Relaxed structures: amorphous Ni43Co30B17Fe10

A learned potential made each cell by melting and quenching, and DFT then relaxed it at 0 K.

A cell of the glass, with its volume free (B17Co29Fe10Ni42), relaxed in r2SCAN:
98
Lattice="9.9477 0 0 0 9.9477 0 0 0 9.9477" pbc="T T T"
Co 0.255 8.472 0.227
Ni 3.481 3.813 0.255
Co 7.806 2.356 0.356
B 9.109 5.881 0.381
Co 9.776 0.975 0.495
Ni 3.189 6.12 0.546
Co 5.698 7.181 0.582
Co 7.449 9.513 0.604
Co 3.791 1.484 0.7
Co 5.676 3.092 0.829
Co 1.589 2.439 1.01
Co 9.611 3.896 1.056
Ni 7.286 4.985 1.055
Co 8.216 7.39 1.344
Ni 4.848 9.288 1.26
B 2.018 4.558 1.444
Ni 0.79 6.259 1.451
Fe 2.686 8.125 1.639
Ni 5.019 5.137 1.726
B 8.199 1.135 1.938
Fe 6.183 1.106 2.124
Ni 1.705 0.267 2.272
Co 9.219 9.455 2.28
B 0.745 8.158 2.361
Co 7.742 3.049 2.631
Ni 3.241 3.223 2.589
Fe 0.01 1.948 2.778
Fe 8.785 5.187 2.919
Ni 2.97 5.656 2.933
Ni 4.61 7.401 2.949
Ni 6.72 6.458 2.965
Ni 3.905 0.968 3.055
Ni 1.055 4.161 3.197
Ni 7.019 8.846 3.199
B 5.04 9.322 3.315
Ni 5.46 3.263 3.39
Ni 9.177 7.437 3.499
B 5.003 5.317 3.625
Ni 1.5 7.173 3.97
Co 8.291 0.902 4.089
Ni 3.094 8.924 4.164
Co 0.665 9.489 4.242
Fe 1.864 1.879 4.352
B 4.036 2.382 4.464
Co 6.991 4.74 4.514
Fe 6.029 0.949 4.561
B 7.179 2.732 4.574
Co 9.167 3.252 4.669
B 1.854 5.309 4.693
B 8.582 8.882 4.691
Co 3.619 4.31 4.821
Ni 9.846 5.587 5.031
Ni 5.404 8.525 5.098
B 1.06 3.782 5.23
Co 5.276 6.237 5.316
Ni 7.649 7.078 5.317
Co 4.026 0.659 5.588
B 1.933 8.282 5.706
Ni 2.947 6.541 5.791
Co 5.572 2.972 5.876
Ni 0.013 7.741 5.997
B 7.581 3.709 6.112
Ni 9.499 0.125 6.19
Ni 7.288 9.342 6.208
Co 1.895 0.305 6.349
Co 7.937 1.807 6.285
Co 3.167 2.596 6.478
Co 0.587 2.271 6.554
Ni 1.774 4.628 6.822
Ni 3.718 8.545 6.756
Ni 9.276 4.38 6.937
Ni 4.44 4.764 7.02
Ni 6.925 5.356 6.995
B 8.682 6.465 7.049
Ni 5.795 0.975 7.161
B 7.053 7.533 7.188
Ni 5.207 6.915 7.705
Ni 1.531 8.341 7.856
Ni 8.8 8.447 8.011
Ni 6.88 2.999 8.071
Ni 2.836 6.279 8.157
Ni 0.473 0.425 8.298
Fe 3.8 0.414 8.272
B 3.086 4.215 8.308
Fe 8.033 0.749 8.398
Ni 4.591 2.758 8.401
Ni 6.193 8.879 8.515
Fe 2.108 2.248 8.572
Ni 0.106 6.415 8.57
Co 9.719 2.724 8.771
Fe 8.274 4.536 8.984
Ni 7.503 6.727 9.06
Co 5.487 5.025 9.199
Ni 3.816 8.19 9.257
Co 1.307 4.565 9.369
Co 5.851 1.052 9.549
B 1.891 7.357 9.592
Co 2.171 9.928 9.898

A cell of the glass, with its volume free (B17Co31Fe10Ni44), relaxed in r2SCAN:
102
Lattice="10.0929 0 0 0 10.0929 0 0 0 10.0929" pbc="T T T"
Co 7.125 0.204 0.007
Ni 8.007 5.177 0.142
Ni 9.69 9.046 0.353
B 4.982 0.233 0.452
B 9.026 3.387 0.622
Ni 0.367 4.749 0.795
Co 3.268 1.527 0.889
Ni 6.049 6.456 0.852
Ni 3.67 7.682 0.897
Co 6.35 3.688 1.231
Ni 4.072 5.221 1.231
B 1.185 1.436 1.301
B 4.399 3.19 1.264
Ni 1.785 9.589 1.286
Ni 1.28 7.265 1.512
Ni 7.941 1.989 1.654
B 2.194 5.563 1.682
Co 2.271 3.504 1.788
Ni 9.063 6.645 1.837
Fe 5.819 8.779 1.825
Ni 5.609 1.387 1.886
Ni 8.037 8.747 2.052
B 9.978 8.426 2.293
Co 9.772 0.405 2.425
Fe 0.092 2.818 2.396
Ni 8.277 4.429 2.503
Co 3.838 9.762 2.463
B 4.927 6.728 2.595
Co 5.508 4.766 3.033
Ni 0.715 5.247 2.969
Co 2.135 1.204 3.109
Ni 6.921 6.762 3.139
Ni 4.034 2.728 3.212
Ni 3.157 7.421 3.285
Co 7.35 0.363 3.485
B 8.68 1.889 3.527
Ni 3.152 5.075 3.496
Fe 1.396 8.954 3.576
Ni 6.725 2.686 3.677
B 7.175 8.513 4.035
Co 5.106 0.876 4.162
Ni 5.214 8.368 4.18
Ni 9.155 8.606 4.202
Ni 1.745 3.25 4.284
Ni 8.979 5.993 4.341
Co 9.341 3.563 4.596
Fe 0.416 0.986 4.713
Co 7.026 4.72 4.701
B 0.789 4.891 4.816
Ni 1.157 6.869 4.763
Fe 3.198 9.662 4.806
Fe 4.858 6.15 5.005
Co 4.648 3.842 5.148
Ni 8.227 1.66 5.448
Co 3.164 1.857 5.661
Ni 6.999 7.223 5.704
Co 6.688 9.828 5.707
Ni 2.529 5.035 5.788
Ni 3.11 7.454 5.984
B 4.692 0.42 6.124
Co 5.965 2.116 6.07
Co 1.035 8.957 6.066
B 8.082 5.508 6.161
Co 9.357 7.332 6.206
Co 9.005 9.78 6.413
B 1.577 0.893 6.529
Co 10.048 4.994 6.55
Ni 0.376 2.516 6.735
Fe 5.11 8.407 6.791
Co 8.138 3.517 6.941
Ni 6.166 4.825 6.88
Co 3.052 9.726 7.133
Fe 1.344 6.658 7.448
Ni 4.347 3.132 7.469
Fe 3.894 5.454 7.648
Ni 7.696 1.221 7.774
B 6.316 2.952 7.907
Ni 1.817 4.135 7.887
Ni 7.298 8.825 7.857
Co 5.434 0.474 8.017
Co 8.282 6.197 8.006
Ni 0.608 0.329 8.175
Co 2.629 1.752 8.183
Ni 9.619 8.288 8.195
Co 6.025 6.704 8.314
Ni 3.572 7.626 8.404
Co 9.622 4.13 8.708
B 8.768 9.977 8.82
Co 5.672 4.537 9.262
Fe 1.592 8.34 9.329
Ni 7.614 2.887 9.418
Ni 3.433 9.858 9.444
Co 5.493 8.581 9.55
Co 5.26 2.135 9.642
Ni 3.403 3.677 9.608
B 4.458 6.289 9.646
Ni 10.015 6.545 9.598
Ni 2.315 5.893 9.711
B 1.625 0.78 9.803
Co 1.198 2.825 9.814
Ni 7.78 7.7 9.923
Ni 9.49 1.334 10.075

A cell of the glass, with its volume free (B17Co29Fe10Ni42), relaxed in r2SCAN:
98
Lattice="9.9586 0 0 0 9.9586 0 0 0 9.9586" pbc="T T T"
Co 9.662 5.84 0.099
B 4.396 7.1 0.071
Co 9.243 9.437 0.102
Ni 1.247 3.768 0.156
Ni 5.054 5.139 0.331
B 7.08 9.01 0.31
Ni 3.49 2.094 0.431
Ni 2.448 6.04 0.398
Ni 6.291 0.946 0.69
Co 6.318 7.186 0.71
Co 9.906 1.899 0.844
Co 0.868 7.899 0.869
Fe 4.713 9.195 0.862
Fe 1.724 0.395 1.032
Ni 7.703 2.753 1.224
Co 7.501 5.163 1.218
B 9.348 4.024 1.264
Ni 8.501 7.569 1.488
Co 5.335 3.136 1.714
Co 3.262 4.306 1.684
Ni 0.879 5.078 2.144
Ni 4.308 6.849 2.053
Ni 8.596 0.518 2.269
Ni 1.852 2.598 2.348
Ni 6.785 9.028 2.265
Fe 4.082 1.224 2.485
B 0.162 7.068 2.546
Co 3.021 9.046 2.453
B 0.485 1.211 2.754
Ni 2.144 6.999 2.949
Ni 6.531 1.475 2.962
Ni 9.367 3.075 3.038
Ni 0.611 9.065 2.985
Co 8.733 5.688 3.22
Co 6.585 6.617 3.232
Ni 7.094 3.942 3.254
Co 4.853 4.838 3.355
Co 5.017 8.825 3.579
Co 8.495 8.2 3.83
Fe 2.53 4.846 3.946
B 5.499 2.907 3.976
Ni 2.048 0.82 4.086
B 0.358 4.685 4.055
Co 3.473 2.781 4.275
Co 9.468 0.757 4.474
Co 0.41 6.926 4.55
Fe 4.574 6.834 4.647
Co 4.9 0.922 4.699
Ni 7.07 9.817 4.689
Ni 1.02 2.941 4.81
B 2.431 6.712 4.928
Ni 2.901 8.676 4.9
Co 7.266 2.298 5.029
B 6.593 7.799 4.993
Ni 8.823 4.237 5.311
Fe 6.41 4.819 5.348
Ni 8.131 6.58 5.565
B 9.205 2.38 5.75
Ni 1.093 5.162 5.927
Co 5.047 3.002 6.045
Co 5.115 8.84 6.063
Co 3.547 5.442 6.183
Ni 9.922 8.825 6.202
Co 3.367 1.022 6.446
Co 0.916 1.216 6.437
B 1.897 9.411 6.429
Ni 8.416 0.786 6.565
Co 2.677 3.329 6.565
B 9.931 6.827 6.555
Co 1.927 7.336 6.714
Fe 6.037 1.007 6.805
Ni 5.966 6.675 6.825
Ni 7.46 8.593 6.755
Ni 7.578 3.148 7.308
Fe 0.369 3.376 7.399
Ni 9.037 5.423 7.554
Fe 5.17 4.571 7.679
Ni 3.393 8.963 7.664
B 4.15 2.529 7.883
B 9.085 9.372 7.99
Ni 1.474 5.406 8.255
Ni 3.7 6.576 8.253
Ni 1.197 9.65 8.381
Ni 2.09 1.955 8.512
Co 0.267 7.5 8.501
Ni 9.475 1.435 8.563
Ni 5.592 8.447 8.581
Co 7.337 0.203 8.673
Ni 4.728 0.811 8.756
Ni 7.111 5.198 8.807
B 5.633 6.474 8.832
Fe 7.931 7.494 8.853
Ni 3.313 4.046 8.961
B 2.95 0.274 9.298
B 7.646 2.079 9.264
Ni 5.823 2.918 9.261
Ni 8.858 3.678 9.311
Co 2.821 8.322 9.862

A cell of the glass, with its volume free (B17Co31Fe10Ni44), relaxed in r2SCAN:
102
Lattice="10.0991 0 0 0 10.0991 0 0 0 10.0991" pbc="T T T"
Ni 9.759 6.458 0.061
Co 3.825 6.662 0.211
B 2.488 8.349 0.213
Ni 2.565 0.289 0.447
Co 1.01 4.691 0.408
Ni 8.354 8.679 0.382
Ni 0.594 8.903 0.597
Fe 6.458 2.311 0.689
Fe 2.167 2.658 0.657
Ni 4.337 8.812 0.93
Co 7.727 6.376 0.972
Ni 9.624 3.097 1.179
Ni 8.49 0.972 1.259
Ni 5.546 5.59 1.307
Ni 4.372 1.459 1.391
Ni 6.382 10.071 1.426
Fe 1.647 6.751 1.549
Ni 3.215 4.811 1.721
B 9.534 7.425 1.765
Ni 7.579 4.193 2.016
Co 0.541 1.097 2.143
Ni 6.221 7.789 2.099
B 3.393 2.917 2.382
Ni 5.252 3.479 2.418
Ni 2.262 8.982 2.438
Co 9.858 5.356 2.513
Ni 3.902 7.012 2.598
Ni 9.319 9.195 2.589
Co 1.379 3.52 2.66
B 6.811 5.907 2.819
Ni 2.616 1.226 3.039
Co 7.092 2.011 2.993
Co 4.619 9.334 3.081
Ni 8.257 7.092 3.352
Fe 9.169 3.254 3.626
Co 2.028 5.689 3.74
Co 0.623 7.549 3.669
Ni 7.037 9.523 3.695
Co 4.849 1.475 3.788
Co 5.105 5.373 3.751
Ni 8.95 0.887 4.018
Co 3.204 3.598 4.279
B 3.144 9.936 4.351
Ni 7.527 4.948 4.455
Co 1.077 9.803 4.488
Co 1.026 2.104 4.617
B 0.927 4.112 4.555
Fe 5.874 7.454 4.551
Ni 2.978 7.936 4.556
B 6.563 1.063 4.702
Ni 5.764 3.379 4.806
Fe 8.986 8.582 4.976
Fe 9.836 5.79 5.098
Ni 3.608 5.774 5.437
Ni 4.9 9.656 5.35
Co 7.79 2.515 5.514
Fe 3.206 1.652 5.607
B 9.694 1.269 5.789
Co 7.679 0.17 6.103
Ni 9.816 3.432 6.144
Ni 7.793 6.731 6.067
Ni 1.855 4.461 6.342
Ni 5.622 1.533 6.369
Ni 5.821 5.508 6.375
Co 2.591 9.443 6.375
Fe 1.622 7.188 6.509
Ni 4.345 3.598 6.649
Ni 4.435 7.612 6.604
B 9.516 7.407 6.686
Ni 0.031 9.55 6.743
Co 1.246 1.527 7.106
B 6.349 7.437 7.313
Co 7.741 4.097 7.357
Ni 5.78 9.444 7.522
Co 8.878 1.481 7.626
Co 9.957 5.553 7.576
Co 7.979 8.677 7.73
Co 3.712 0.883 7.793
Fe 3.591 5.585 7.796
B 5.616 4.386 8.063
Ni 2.746 3.213 8.343
B 1.597 4.912 8.37
Ni 5.882 2.464 8.452
Ni 10.017 7.907 8.462
Co 1.657 9.506 8.525
Co 0.265 3.381 8.566
Ni 7.901 6.468 8.563
Co 3.783 8.481 8.649
Ni 5.546 6.274 8.745
B 9.427 9.711 8.948
B 2.135 1.428 8.962
Ni 1.841 6.799 9.05
Co 7.415 0.44 9.177
B 8.907 4.756 9.308
Co 5.138 0.328 9.542
B 3.913 1.97 9.528
Co 8.291 2.692 9.463
Ni 0.256 1.19 9.69
Ni 6.904 4.519 9.688
B 2.801 4.944 9.723
Co 6.223 8.268 9.651
Ni 4.523 3.94 9.877
